Relaxed point defects in BiPdTe (P213)

Each is one defect in a periodic cell, named by the atoms that it adds and removes. Nearby atoms may have rearranged, and its site needn't be the most stable one. Unless it was free, the lattice is the bulk crystal's, which may come from another functional.

One Te vacancy (Bi16Pd16Te15), relaxed in r2SCAN+rVV10:
47
Lattice="6.6881 -6.6881 -6.6881 6.6881 6.6881 -6.6881 6.6881 6.6881 6.6881" pbc="T T T"
Pd 11.745 1.628 -11.695
Te 12.557 0.828 -9.195
Pd 11.724 -1.65 -8.347
Pd 14.964 1.662 -8.311
Pd 11.717 5.036 -8.338
Te 7.516 -2.507 -7.507
Bi 10.812 2.536 -7.485
Te 14.196 4.14 -7.537
Te 10.829 -0.848 -5.868
Bi 7.438 0.868 -5.934
Te 10.869 5.869 -5.86
Te 17.587 5.871 -5.885
Pd 8.35 -1.623 -5.1
Pd 15.108 4.96 -5.066
Pd 8.369 5.057 -5.06
Pd 11.648 1.622 -4.956
Pd 11.753 8.276 -5.026
Te 9.178 2.537 -4.202
Te 15.863 2.49 -4.151
Bi 12.579 4.123 -4.152
Bi 5.895 4.156 -4.157
Te 15.913 9.175 -4.198
Bi 5.949 -2.569 -4.133
Bi 9.21 -0.863 -2.591
Bi 9.243 5.949 -2.569
Bi 15.912 5.891 -2.565
Te 12.559 0.803 -2.477
Te 5.825 0.855 -2.518
Te 12.528 7.508 -2.548
Pd 8.361 1.668 -1.741
Pd 11.727 5.029 -1.652
Pd 14.998 8.42 -1.728
Pd 15.005 1.681 -1.631
Te 7.543 4.17 -0.863
Bi 10.785 9.21 -0.863
Bi 10.844 2.531 -0.793
Te 14.179 10.899 -0.817
Bi 4.119 2.555 -0.739
Bi 7.556 0.754 0.749
Te 10.859 5.825 0.855
Bi 7.442 7.438 0.868
Bi 1.097 1.097 1.097
Pd 8.356 4.947 1.673
Pd 11.635 8.361 1.668
Bi 5.825 4.097 2.522
Bi 9.219 5.895 4.156
Pd 5.021 5.021 5.021
